Relaxed structures: P63/mmc Sr(0001) on R-3m HgIn(01-12)

9 cells of Sr(0001) on 8 of HgIn(01-12), with [1-100] along [2-1-10]; the film is strained by +0.1% and −0.9% in the plane and +0.1% along its normal. The learned potential PET-MAD placed the film on the substrate, for up to three pairs of terminations. DFT then relaxed up to 6 Å on each side of the interface, with the rest of the substrate held and the rest of the film rigid, and the same atoms of each slab alone.

The interface (Hg40In40Sr36), relaxed in r2SCAN+rVV10:
116
Lattice="-7.3399 0 0 -3.67 -19.2644 0 0 0 38.4" pbc="T T F"
Hg -7.326 -14.682 6.886
Hg -3.656 -14.682 6.886
Hg -7.326 -9.866 6.886
Hg -3.656 -9.866 6.886
Hg -7.326 -5.05 6.886
Hg -3.656 -5.05 6.886
Hg -7.326 -0.234 6.886
Hg -3.656 -0.234 6.886
In -9.161 -17.088 7.206
In -5.491 -17.088 7.206
In -9.161 -12.272 7.206
In -5.491 -12.272 7.206
In -5.491 -7.456 7.206
In -1.821 -7.456 7.206
In -5.491 -2.64 7.206
In -1.821 -2.64 7.206
Hg -9.186 -18.593 9.849
Hg -5.516 -18.593 9.849
Hg -9.186 -13.777 9.849
Hg -5.516 -13.777 9.849
Hg -5.516 -8.961 9.849
Hg -1.846 -8.961 9.849
Hg -5.516 -4.144 9.849
Hg -1.846 -4.144 9.849
In -7.346 -16.156 9.935
In -3.676 -16.156 9.935
In -7.346 -11.34 9.935
In -3.676 -11.34 9.935
In -7.346 -6.524 9.935
In -3.676 -6.524 9.935
In -7.346 -1.708 9.935
In -3.676 -1.708 9.935
Hg -7.34 -17.245 12.693
Hg -3.67 -17.245 12.693
In -9.175 -14.837 12.693
In -5.505 -14.837 12.693
Hg -7.34 -12.429 12.693
Hg -3.67 -12.429 12.693
In -9.175 -10.021 12.693
In -5.505 -10.021 12.693
Hg -7.34 -7.613 12.693
Hg -3.67 -7.613 12.693
In -5.505 -5.205 12.693
In -1.835 -5.205 12.693
Hg -7.34 -2.797 12.693
Hg -3.67 -2.797 12.693
In -5.505 -0.389 12.693
In -1.835 -0.389 12.693
In -7.877 -4.194 15.203
In -8.127 -8.122 15.336
In -7.122 -18.319 15.423
In -3.419 -13.393 15.447
In -3.821 -8.543 15.428
Hg -8.829 -15.706 15.541
Hg -5.321 -5.923 15.508
In -3.552 -3.302 15.535
Hg -5.451 -15.736 15.591
Hg -5.563 -10.889 15.62
Hg -5.611 -1.159 15.618
In -3.525 -17.935 15.659
In -7.201 -13.23 15.69
Hg -9.121 -10.86 15.652
Hg -1.371 -1.296 15.727
Hg -2.384 -5.987 16.597
In -6.109 -8.16 17.378
In -6.067 -3.566 17.389
In -8.732 -17.379 18.041
In -5.016 -13.787 18.03
In -5.991 -18.921 18.198
In -9.622 -12.262 18.193
Hg -4.255 -16.616 18.537
Hg -7.858 -14.592 18.523
In -2.99 -8.249 18.523
In -2.968 -3.65 18.566
Hg -4.875 -10.652 18.741
Hg -7.94 -9.973 18.841
Hg -4.822 -5.91 18.943
Hg -0.614 -1.879 18.913
Hg -4.834 -1.204 18.86
Hg -7.902 -5.854 18.961
Sr -10.367 -18.729 20.821
Sr -6.615 -16.596 20.813
Sr -2.934 -14.588 20.767
Sr -6.689 -12.412 20.764
Sr -6.286 -8.123 20.877
Sr -6.264 -3.733 20.925
Sr -2.801 -10.359 21.201
Sr -2.67 -5.964 21.322
Sr -2.772 -1.567 21.286
Sr -4.054 -16.673 24.489
Sr -7.734 -14.486 24.476
Sr -7.693 -18.73 24.589
Sr -4.033 -12.436 24.562
Sr -7.609 -10.226 24.553
Sr -7.53 -5.951 24.607
Sr -7.589 -1.673 24.599
Sr -3.926 -8.121 24.681
Sr -3.915 -3.802 24.707
Sr -10.232 -18.794 28.148
Sr -6.562 -16.654 28.148
Sr -2.892 -14.514 28.148
Sr -6.562 -12.373 28.148
Sr -2.892 -10.233 28.148
Sr -6.562 -8.092 28.148
Sr -2.892 -5.952 28.148
Sr -6.562 -3.811 28.148
Sr -2.892 -1.671 28.148
Sr -7.762 -18.784 31.602
Sr -4.092 -16.644 31.602
Sr -7.762 -14.503 31.602
Sr -4.092 -12.363 31.602
Sr -7.762 -10.222 31.602
Sr -4.092 -8.082 31.602
Sr -7.762 -5.941 31.602
Sr -4.092 -3.801 31.602
Sr -0.422 -1.66 31.602

The strained slab of P63/mmc Sr(0001) alone (Sr36), relaxed in r2SCAN+rVV10:
36
Lattice="-7.3399 0 0 -3.67 -19.2644 0 0 0 24" pbc="T T F"
Sr -10.136 -18.799 6.789
Sr -6.467 -16.659 6.789
Sr -2.797 -14.518 6.789
Sr -6.467 -12.378 6.789
Sr -2.797 -10.238 6.789
Sr -6.467 -8.097 6.789
Sr -2.797 -5.957 6.789
Sr -6.467 -3.816 6.789
Sr -2.797 -1.676 6.789
Sr -7.674 -18.802 10.24
Sr -4.004 -16.662 10.24
Sr -7.674 -14.521 10.24
Sr -4.004 -12.381 10.24
Sr -7.674 -10.241 10.24
Sr -4.004 -8.1 10.24
Sr -7.674 -5.96 10.24
Sr -4.004 -3.819 10.24
Sr -0.334 -1.679 10.24
Sr -10.151 -18.811 13.757
Sr -6.481 -16.671 13.757
Sr -2.811 -14.531 13.757
Sr -6.481 -12.39 13.757
Sr -2.811 -10.25 13.757
Sr -6.481 -8.109 13.757
Sr -2.811 -5.968 13.757
Sr -6.481 -3.828 13.757
Sr -2.811 -1.688 13.757
Sr -7.681 -18.801 17.211
Sr -4.011 -16.661 17.211
Sr -7.681 -14.52 17.211
Sr -4.011 -12.38 17.211
Sr -7.681 -10.239 17.211
Sr -4.011 -8.099 17.211
Sr -7.681 -5.958 17.211
Sr -4.011 -3.818 17.211
Sr -0.341 -1.677 17.211
